Relaxed structures from a DFT study of the reaction SiH2* → SiH* + H* (decomposition of an adsorbed fragment; the group's H moves to a surface Si atom that is bonded to its site) bridging neighbouring atoms of two dimers in one row (Ge and Ge) on otherwise clean Si(001)-2×1

They can include metastable forms and reference structures, such as a clean host or a free molecule. Learned potentials proposed many of the starting structures, and made any amorphous part.

A slab (Ge2H34Si111), relaxed in r2SCAN+rVV10 with the first 64 atoms held:
147
Lattice="15.3748 0 0 0 15.3748 0 0 0 25" pbc="T T F"
H 1.922 0.789 6
H 5.766 0.789 6
H 9.609 0.789 6
H 13.453 0.789 6
H 1.922 3.055 6
H 5.766 3.055 6
H 9.609 3.055 6
H 13.453 3.055 6
H 1.922 4.633 6
H 5.766 4.633 6
H 9.609 4.633 6
H 13.453 4.633 6
H 1.922 6.899 6
H 5.766 6.899 6
H 9.609 6.899 6
H 13.453 6.899 6
H 1.922 8.476 6
H 5.766 8.476 6
H 9.609 8.476 6
H 13.453 8.476 6
H 1.922 10.742 6
H 5.766 10.742 6
H 9.609 10.742 6
H 13.453 10.742 6
H 1.922 12.32 6
H 5.766 12.32 6
H 9.609 12.32 6
H 13.453 12.32 6
H 1.922 14.586 6
H 5.766 14.586 6
H 9.609 14.586 6
H 13.453 14.586 6
Si 1.922 1.922 6.968
Si 5.766 1.922 6.968
Si 9.609 1.922 6.968
Si 13.453 1.922 6.968
Si 1.922 5.766 6.968
Si 5.766 5.766 6.968
Si 9.609 5.766 6.968
Si 13.453 5.766 6.968
Si 1.922 9.609 6.968
Si 5.766 9.609 6.968
Si 9.609 9.609 6.968
Si 13.453 9.609 6.968
Si 1.922 13.453 6.968
Si 5.766 13.453 6.968
Si 9.609 13.453 6.968
Si 13.453 13.453 6.968
Si 0 1.922 8.327
Si 3.844 1.922 8.327
Si 7.687 1.922 8.327
Si 11.531 1.922 8.327
Si 0 5.766 8.327
Si 3.844 5.766 8.327
Si 7.687 5.766 8.327
Si 11.531 5.766 8.327
Si 0 9.609 8.327
Si 3.844 9.609 8.327
Si 7.687 9.609 8.327
Si 11.531 9.609 8.327
Si 0 13.453 8.327
Si 3.844 13.453 8.327
Si 7.687 13.453 8.327
Si 11.531 13.453 8.327
Si 15.314 0.001 9.675
Si 3.905 3.845 9.687
Si 7.671 3.845 9.697
Si 15.342 3.844 9.693
Si 11.561 3.851 9.709
Si 3.862 7.679 9.675
Si 7.65 7.693 9.69
Si 11.577 7.677 9.67
Si 15.327 7.683 9.674
Si 3.898 11.539 9.669
Si 7.663 11.534 9.674
Si 11.599 11.542 9.67
Si 15.361 11.532 9.681
Si 3.865 15.373 9.69
Si 7.627 15.368 9.691
Si 11.531 15.367 9.695
Si 1.89 0.003 10.938
Si 1.945 3.845 10.939
Si 1.9 7.685 10.94
Si 9.631 7.668 10.936
Si 1.953 11.531 10.938
Si 9.641 11.559 10.912
Si 9.608 3.877 11.008
Si 9.569 15.357 10.983
Si 13.426 0.008 11.126
Si 5.738 7.666 11.118
Si 13.452 7.665 11.125
Si 5.775 11.548 11.117
Si 13.481 11.524 11.128
Si 5.793 3.847 11.153
Si 13.459 3.852 11.158
Si 5.741 15.369 11.156
Si 9.708 9.634 12.177
Si 1.912 1.923 12.266
Si 9.578 1.919 12.295
Si 1.913 5.765 12.27
Si 1.942 9.61 12.264
Si 9.523 13.413 12.324
Si 1.915 13.454 12.261
Si 9.599 5.81 12.354
Si 5.735 9.605 12.465
Si 13.498 9.593 12.511
Si 13.482 13.455 12.515
Si 5.757 1.921 12.561
Si 13.444 1.914 12.552
Si 5.766 5.772 12.57
Si 13.419 5.771 12.576
Si 5.757 13.444 12.573
Si 7.834 9.593 13.491
Si 0.098 1.815 13.804
Si 7.773 1.812 13.828
Si 3.725 2.03 13.806
Si 11.413 1.992 13.809
Si 3.73 5.654 13.801
Si 11.393 5.812 13.848
Si 0.092 5.877 13.801
Si 11.509 9.409 13.775
Si 0.127 9.489 13.791
Si 3.758 9.713 13.798
Si 3.721 13.346 13.802
Si 11.458 13.422 13.767
Si 0.109 13.562 13.806
Si 7.758 5.882 13.897
Si 7.75 13.49 13.898
Si 2.839 0.001 14.539
Si 0.977 3.849 14.536
Si 2.861 7.687 14.533
Si 10.638 11.398 14.531
Si 0.988 11.524 14.529
Si 8.658 3.839 14.58
Si 10.446 15.371 14.554
Ge 8.268 11.381 15.03
Si 10.879 3.869 15.133
Ge 8.528 7.898 15.055
Si 0.615 0.002 15.268
Si 3.202 3.844 15.263
Si 0.637 7.685 15.262
Si 10.997 7.677 15.279
Si 3.212 11.526 15.255
Si 8.245 15.359 15.284
H 6.138 9.598 16.511
Si 7.628 9.581 16.579
H 8.037 9.663 18.009

A slab (Ge2H36Si111), relaxed in r2SCAN+rVV10 with the first 64 atoms held:
149
Lattice="15.3748 0 0 0 15.3748 0 0 0 25" pbc="T T F"
H 1.922 0.789 6
H 5.766 0.789 6
H 9.609 0.789 6
H 13.453 0.789 6
H 1.922 3.055 6
H 5.766 3.055 6
H 9.609 3.055 6
H 13.453 3.055 6
H 1.922 4.633 6
H 5.766 4.633 6
H 9.609 4.633 6
H 13.453 4.633 6
H 1.922 6.899 6
H 5.766 6.899 6
H 9.609 6.899 6
H 13.453 6.899 6
H 1.922 8.476 6
H 5.766 8.476 6
H 9.609 8.476 6
H 13.453 8.476 6
H 1.922 10.742 6
H 5.766 10.742 6
H 9.609 10.742 6
H 13.453 10.742 6
H 1.922 12.32 6
H 5.766 12.32 6
H 9.609 12.32 6
H 13.453 12.32 6
H 1.922 14.586 6
H 5.766 14.586 6
H 9.609 14.586 6
H 13.453 14.586 6
Si 1.922 1.922 6.968
Si 5.766 1.922 6.968
Si 9.609 1.922 6.968
Si 13.453 1.922 6.968
Si 1.922 5.766 6.968
Si 5.766 5.766 6.968
Si 9.609 5.766 6.968
Si 13.453 5.766 6.968
Si 1.922 9.609 6.968
Si 5.766 9.609 6.968
Si 9.609 9.609 6.968
Si 13.453 9.609 6.968
Si 1.922 13.453 6.968
Si 5.766 13.453 6.968
Si 9.609 13.453 6.968
Si 13.453 13.453 6.968
Si 0 1.922 8.327
Si 3.844 1.922 8.327
Si 7.687 1.922 8.327
Si 11.531 1.922 8.327
Si 0 5.766 8.327
Si 3.844 5.766 8.327
Si 7.687 5.766 8.327
Si 11.531 5.766 8.327
Si 0 9.609 8.327
Si 3.844 9.609 8.327
Si 7.687 9.609 8.327
Si 11.531 9.609 8.327
Si 0 13.453 8.327
Si 3.844 13.453 8.327
Si 7.687 13.453 8.327
Si 11.531 13.453 8.327
Si 15.308 0.001 9.681
Si 3.904 3.845 9.686
Si 7.67 3.846 9.695
Si 15.344 3.844 9.69
Si 11.567 3.851 9.704
Si 3.859 7.681 9.677
Si 7.636 7.686 9.677
Si 11.572 7.674 9.666
Si 15.322 7.684 9.677
Si 3.901 11.539 9.671
Si 7.668 11.535 9.676
Si 11.605 11.543 9.667
Si 15.364 11.534 9.682
Si 3.866 15.372 9.694
Si 7.63 15.37 9.696
Si 11.528 15.368 9.7
Si 1.888 0.002 10.939
Si 1.944 3.844 10.939
Si 1.897 7.687 10.941
Si 9.611 7.655 10.907
Si 1.957 11.533 10.939
Si 9.649 11.559 10.907
Si 9.612 3.866 10.997
Si 9.568 15.347 10.995
Si 13.418 0.005 11.139
Si 5.737 7.673 11.119
Si 13.442 7.675 11.13
Si 13.486 11.535 11.129
Si 5.78 11.554 11.118
Si 5.793 3.843 11.151
Si 13.463 3.85 11.155
Si 5.745 15.367 11.162
Si 9.714 9.607 12.126
Si 1.911 1.923 12.267
Si 9.591 1.917 12.295
Si 1.911 5.764 12.267
Si 9.59 5.803 12.333
Si 1.945 9.61 12.266
Si 9.549 13.409 12.331
Si 1.914 13.455 12.267
Si 5.75 9.614 12.47
Si 13.492 9.605 12.513
Si 13.453 13.455 12.54
Si 5.759 1.922 12.565
Si 13.439 1.921 12.558
Si 5.755 5.772 12.562
Si 13.429 5.771 12.57
Si 5.772 13.443 12.585
Si 7.868 9.619 13.477
Si 11.452 9.603 13.706
Si 0.096 1.818 13.805
Si 7.78 1.815 13.832
Si 3.724 2.03 13.806
Si 11.412 2.023 13.825
Si 3.724 5.655 13.801
Si 11.39 5.734 13.835
Si 0.096 5.877 13.803
Si 0.124 9.502 13.789
Si 3.765 9.719 13.8
Si 3.728 13.347 13.803
Si 11.421 13.395 13.793
Si 0.1 13.561 13.805
Si 7.749 5.856 13.881
Si 7.776 13.47 13.906
Si 2.838 -0.001 14.538
Si 0.98 3.848 14.539
Si 2.864 7.694 14.531
Si 0.993 11.532 14.533
Si 10.492 0.012 14.565
Si 8.686 3.833 14.584
Si 10.862 7.727 14.981
Ge 8.422 7.895 15.048
Ge 8.359 11.37 15.036
Si 10.803 11.46 14.987
Si 10.904 3.865 15.232
Si 0.615 0.002 15.264
Si 3.205 3.844 15.266
Si 0.64 7.694 15.255
Si 3.218 11.53 15.259
Si 8.285 15.359 15.264
H 11.404 7.8 16.37
H 11.382 11.441 16.362
H 6.101 9.595 16.479
Si 7.59 9.62 16.566
H 7.981 9.619 18.004

A slab (Ge2H34Si111), relaxed in r2SCAN+rVV10 with the first 64 atoms held:
147
Lattice="15.3748 0 0 0 15.3748 0 0 0 25" pbc="T T F"
H 1.922 0.789 6
H 5.766 0.789 6
H 9.609 0.789 6
H 13.453 0.789 6
H 1.922 3.055 6
H 5.766 3.055 6
H 9.609 3.055 6
H 13.453 3.055 6
H 1.922 4.633 6
H 5.766 4.633 6
H 9.609 4.633 6
H 13.453 4.633 6
H 1.922 6.899 6
H 5.766 6.899 6
H 9.609 6.899 6
H 13.453 6.899 6
H 1.922 8.476 6
H 5.766 8.476 6
H 9.609 8.476 6
H 13.453 8.476 6
H 1.922 10.742 6
H 5.766 10.742 6
H 9.609 10.742 6
H 13.453 10.742 6
H 1.922 12.32 6
H 5.766 12.32 6
H 9.609 12.32 6
H 13.453 12.32 6
H 1.922 14.586 6
H 5.766 14.586 6
H 9.609 14.586 6
H 13.453 14.586 6
Si 1.922 1.922 6.968
Si 5.766 1.922 6.968
Si 9.609 1.922 6.968
Si 13.453 1.922 6.968
Si 1.922 5.766 6.968
Si 5.766 5.766 6.968
Si 9.609 5.766 6.968
Si 13.453 5.766 6.968
Si 1.922 9.609 6.968
Si 5.766 9.609 6.968
Si 9.609 9.609 6.968
Si 13.453 9.609 6.968
Si 1.922 13.453 6.968
Si 5.766 13.453 6.968
Si 9.609 13.453 6.968
Si 13.453 13.453 6.968
Si 0 1.922 8.327
Si 3.844 1.922 8.327
Si 7.687 1.922 8.327
Si 11.531 1.922 8.327
Si 0 5.766 8.327
Si 3.844 5.766 8.327
Si 7.687 5.766 8.327
Si 11.531 5.766 8.327
Si 0 9.609 8.327
Si 3.844 9.609 8.327
Si 7.687 9.609 8.327
Si 11.531 9.609 8.327
Si 0 13.453 8.327
Si 3.844 13.453 8.327
Si 7.687 13.453 8.327
Si 11.531 13.453 8.327
Si 15.308 0 9.68
Si 3.903 3.844 9.686
Si 7.668 3.847 9.694
Si 15.345 3.844 9.69
Si 11.565 3.851 9.705
Si 3.859 7.68 9.675
Si 7.639 7.686 9.681
Si 11.572 7.674 9.668
Si 15.323 7.683 9.676
Si 3.901 11.54 9.669
Si 7.671 11.536 9.68
Si 11.604 11.543 9.669
Si 15.365 11.534 9.681
Si 3.865 15.372 9.693
Si 7.628 15.37 9.694
Si 11.527 15.367 9.7
Si 1.888 0.002 10.939
Si 1.944 3.843 10.939
Si 1.898 7.687 10.94
Si 9.615 7.66 10.916
Si 1.957 11.534 10.94
Si 9.652 11.566 10.918
Si 9.609 3.869 10.998
Si 9.564 15.349 10.99
Si 13.42 0.004 11.137
Si 5.791 3.842 11.149
Si 5.736 7.672 11.117
Si 13.443 7.672 11.128
Si 13.487 11.536 11.128
Si 5.779 11.555 11.116
Si 13.464 3.846 11.153
Si 5.744 15.366 11.16
Si 9.711 9.612 12.138
Si 1.913 1.922 12.268
Si 9.585 1.919 12.287
Si 1.913 5.765 12.266
Si 9.586 5.808 12.341
Si 1.946 9.61 12.265
Si 9.544 13.417 12.343
Si 1.917 13.455 12.266
Si 5.743 9.614 12.464
Si 13.503 9.604 12.509
Si 13.463 13.455 12.539
Si 5.759 1.921 12.561
Si 13.44 1.917 12.558
Si 5.753 5.77 12.559
Si 13.437 5.768 12.566
Si 5.771 13.443 12.584
Si 7.854 9.621 13.475
Si 11.476 9.598 13.712
Si 0.098 1.814 13.806
Si 7.777 1.808 13.828
Si 3.727 2.029 13.806
Si 11.406 2.008 13.81
Si 3.725 5.655 13.8
Si 11.404 5.712 13.83
Si 0.1 5.875 13.804
Si 0.13 9.498 13.792
Si 3.765 9.719 13.8
Si 3.729 13.346 13.803
Si 11.438 13.399 13.798
Si 0.106 13.562 13.807
Si 7.743 5.853 13.882
Si 7.769 13.477 13.911
Si 2.846 -0.001 14.542
Si 0.985 3.845 14.536
Si 2.865 7.693 14.531
Si 0.995 11.53 14.533
Si 10.486 0 14.564
Si 8.675 3.826 14.578
Si 10.843 7.712 14.923
Si 10.782 11.464 14.935
Ge 8.414 7.893 15.045
Ge 8.342 11.373 15.035
Si 10.894 3.846 15.216
Si 0.621 0.001 15.267
Si 3.208 3.844 15.265
Si 0.641 7.69 15.259
Si 3.22 11.529 15.26
Si 8.276 15.361 15.277
H 6.115 9.588 16.515
Si 7.605 9.618 16.576
H 8.025 9.619 18.005

A slab (Ge2H34Si111), relaxed in r2SCAN+rVV10 with the first 64 atoms held:
147
Lattice="15.3748 0 0 0 15.3748 0 0 0 25" pbc="T T F"
H 1.922 0.789 6
H 5.766 0.789 6
H 9.609 0.789 6
H 13.453 0.789 6
H 1.922 3.055 6
H 5.766 3.055 6
H 9.609 3.055 6
H 13.453 3.055 6
H 1.922 4.633 6
H 5.766 4.633 6
H 9.609 4.633 6
H 13.453 4.633 6
H 1.922 6.899 6
H 5.766 6.899 6
H 9.609 6.899 6
H 13.453 6.899 6
H 1.922 8.476 6
H 5.766 8.476 6
H 9.609 8.476 6
H 13.453 8.476 6
H 1.922 10.742 6
H 5.766 10.742 6
H 9.609 10.742 6
H 13.453 10.742 6
H 1.922 12.32 6
H 5.766 12.32 6
H 9.609 12.32 6
H 13.453 12.32 6
H 1.922 14.586 6
H 5.766 14.586 6
H 9.609 14.586 6
H 13.453 14.586 6
Si 1.922 1.922 6.968
Si 5.766 1.922 6.968
Si 9.609 1.922 6.968
Si 13.453 1.922 6.968
Si 1.922 5.766 6.968
Si 5.766 5.766 6.968
Si 9.609 5.766 6.968
Si 13.453 5.766 6.968
Si 1.922 9.609 6.968
Si 5.766 9.609 6.968
Si 9.609 9.609 6.968
Si 13.453 9.609 6.968
Si 1.922 13.453 6.968
Si 5.766 13.453 6.968
Si 9.609 13.453 6.968
Si 13.453 13.453 6.968
Si 0 1.922 8.327
Si 3.844 1.922 8.327
Si 7.687 1.922 8.327
Si 11.531 1.922 8.327
Si 0 5.766 8.327
Si 3.844 5.766 8.327
Si 7.687 5.766 8.327
Si 11.531 5.766 8.327
Si 0 9.609 8.327
Si 3.844 9.609 8.327
Si 7.687 9.609 8.327
Si 11.531 9.609 8.327
Si 0 13.453 8.327
Si 3.844 13.453 8.327
Si 7.687 13.453 8.327
Si 11.531 13.453 8.327
Si 3.873 0 9.694
Si 15.323 0 9.675
Si 3.895 3.846 9.681
Si 7.653 3.847 9.684
Si 11.559 3.847 9.703
Si 15.339 3.843 9.692
Si 3.869 7.681 9.682
Si 7.658 7.686 9.693
Si 11.575 7.685 9.676
Si 15.332 7.686 9.671
Si 3.879 11.537 9.661
Si 7.661 11.529 9.673
Si 11.581 11.535 9.686
Si 15.341 11.534 9.687
Si 7.65 15.373 9.697
Si 11.557 15.369 9.688
Si 1.897 0.002 10.941
Si 1.941 3.844 10.939
Si 1.904 7.686 10.94
Si 1.939 11.533 10.935
Si 9.615 11.522 10.942
Si 9.59 3.86 10.976
Si 9.628 7.669 10.952
Si 9.605 15.356 10.976
Si 13.445 0.001 11.129
Si 5.777 3.854 11.14
Si 5.752 7.665 11.128
Si 13.46 7.684 11.12
Si 5.761 11.546 11.089
Si 5.762 0.011 11.156
Si 13.455 3.844 11.154
Si 13.466 11.535 11.151
Si 9.745 9.596 12.243
Si 1.92 1.924 12.269
Si 9.604 1.92 12.282
Si 1.923 5.765 12.269
Si 9.597 5.778 12.326
Si 1.936 9.612 12.26
Si 9.619 13.418 12.299
Si 1.913 13.452 12.264
Si 13.451 5.776 12.545
Si 5.716 9.623 12.458
Si 13.479 9.596 12.53
Si 5.734 13.438 12.535
Si 5.767 1.941 12.56
Si 13.448 1.912 12.551
Si 5.776 5.765 12.576
Si 13.443 13.468 12.551
Si 7.804 9.636 13.537
Si 0.102 1.814 13.802
Si 11.42 1.834 13.805
Si 3.735 2.041 13.806
Si 7.791 2.06 13.82
Si 3.738 5.653 13.803
Si 0.104 5.881 13.799
Si 11.447 5.911 13.824
Si 0.122 9.5 13.789
Si 11.484 9.507 13.801
Si 3.749 9.724 13.798
Si 3.722 13.343 13.8
Si 7.752 13.423 13.8
Si 11.415 13.508 13.81
Si 0.099 13.564 13.802
Si 7.797 5.695 13.857
Si 2.859 0.007 14.534
Si 0.978 3.848 14.536
Si 10.563 3.882 14.538
Si 2.868 7.689 14.527
Si 0.989 11.534 14.529
Si 8.696 0.047 14.562
Ge 8.641 7.721 14.922
Ge 8.537 11.489 15.004
Si 10.975 11.495 14.952
Si 10.91 15.366 15.22
Si 0.637 0.001 15.257
Si 3.201 3.848 15.268
Si 8.344 3.861 15.26
Si 0.646 7.694 15.254
Si 11.065 7.725 15.326
Si 3.217 11.531 15.265
H 6.067 9.621 15.881
Si 7.564 9.567 16.029
H 11.424 11.494 16.375

A slab (Ge2H34Si111), relaxed in r2SCAN+rVV10 with the first 64 atoms held:
147
Lattice="15.3748 0 0 0 15.3748 0 0 0 25" pbc="T T F"
H 1.922 0.789 6
H 5.766 0.789 6
H 9.609 0.789 6
H 13.453 0.789 6
H 1.922 3.055 6
H 5.766 3.055 6
H 9.609 3.055 6
H 13.453 3.055 6
H 1.922 4.633 6
H 5.766 4.633 6
H 9.609 4.633 6
H 13.453 4.633 6
H 1.922 6.899 6
H 5.766 6.899 6
H 9.609 6.899 6
H 13.453 6.899 6
H 1.922 8.476 6
H 5.766 8.476 6
H 9.609 8.476 6
H 13.453 8.476 6
H 1.922 10.742 6
H 5.766 10.742 6
H 9.609 10.742 6
H 13.453 10.742 6
H 1.922 12.32 6
H 5.766 12.32 6
H 9.609 12.32 6
H 13.453 12.32 6
H 1.922 14.586 6
H 5.766 14.586 6
H 9.609 14.586 6
H 13.453 14.586 6
Si 1.922 1.922 6.968
Si 5.766 1.922 6.968
Si 9.609 1.922 6.968
Si 13.453 1.922 6.968
Si 1.922 5.766 6.968
Si 5.766 5.766 6.968
Si 9.609 5.766 6.968
Si 13.453 5.766 6.968
Si 1.922 9.609 6.968
Si 5.766 9.609 6.968
Si 9.609 9.609 6.968
Si 13.453 9.609 6.968
Si 1.922 13.453 6.968
Si 5.766 13.453 6.968
Si 9.609 13.453 6.968
Si 13.453 13.453 6.968
Si 0 1.922 8.327
Si 3.844 1.922 8.327
Si 7.687 1.922 8.327
Si 11.531 1.922 8.327
Si 0 5.766 8.327
Si 3.844 5.766 8.327
Si 7.687 5.766 8.327
Si 11.531 5.766 8.327
Si 0 9.609 8.327
Si 3.844 9.609 8.327
Si 7.687 9.609 8.327
Si 11.531 9.609 8.327
Si 0 13.453 8.327
Si 3.844 13.453 8.327
Si 7.687 13.453 8.327
Si 11.531 13.453 8.327
Si 3.866 -0.001 9.69
Si 15.315 0.002 9.676
Si 3.908 3.844 9.685
Si 7.677 3.844 9.694
Si 11.576 3.849 9.699
Si 15.35 3.844 9.688
Si 3.856 7.682 9.676
Si 7.643 7.69 9.683
Si 11.563 7.683 9.679
Si 15.319 7.685 9.675
Si 3.892 11.539 9.667
Si 7.669 11.531 9.679
Si 11.586 11.533 9.683
Si 15.354 11.532 9.681
Si 7.632 15.37 9.691
Si 11.54 15.37 9.691
Si 1.891 0.003 10.939
Si 1.95 3.844 10.937
Si 1.894 7.685 10.941
Si 9.603 7.667 10.943
Si 1.948 11.533 10.935
Si 9.629 11.515 10.949
Si 9.625 3.854 10.99
Si 9.579 15.349 10.973
Si 13.429 0.009 11.129
Si 5.798 3.845 11.146
Si 5.738 7.675 11.112
Si 13.445 7.677 11.131
Si 13.477 11.526 11.135
Si 5.773 11.558 11.106
Si 5.745 0.003 11.153
Si 13.472 3.853 11.151
Si 9.743 9.583 12.245
Si 1.919 1.924 12.266
Si 9.6 1.906 12.289
Si 1.92 5.763 12.269
Si 9.641 5.787 12.323
Si 1.935 9.612 12.261
Si 9.571 13.413 12.3
Si 1.915 13.453 12.262
Si 13.451 1.921 12.548
Si 5.714 9.621 12.457
Si 13.478 9.6 12.529
Si 13.467 13.461 12.522
Si 5.767 1.927 12.565
Si 5.757 5.776 12.553
Si 13.433 5.771 12.563
Si 5.756 13.451 12.564
Si 7.801 9.649 13.534
Si 0.103 1.819 13.801
Si 7.793 1.819 13.825
Si 3.732 2.034 13.806
Si 11.429 2.021 13.814
Si 3.734 5.655 13.803
Si 7.776 5.826 13.831
Si 11.422 5.827 13.842
Si 0.099 5.877 13.797
Si 0.119 9.499 13.789
Si 11.486 9.492 13.801
Si 3.748 9.725 13.798
Si 3.724 13.349 13.8
Si 11.442 13.406 13.767
Si 0.103 13.562 13.801
Si 7.777 13.555 13.839
Si 2.839 0.005 14.534
Si 0.985 3.851 14.536
Si 2.865 7.691 14.528
Si 0.989 11.53 14.529
Si 10.505 0.017 14.553
Si 8.718 3.827 14.568
Ge 8.72 7.757 14.964
Ge 8.462 11.522 14.963
Si 10.897 11.455 14.965
Si 10.931 3.894 15.166
Si 0.617 0.003 15.261
Si 8.294 0.002 15.273
Si 3.21 3.846 15.268
Si 0.643 7.691 15.251
Si 11.138 7.688 15.304
Si 3.215 11.535 15.261
H 6.071 9.529 15.871
Si 7.568 9.565 16.025
H 11.377 11.509 16.375
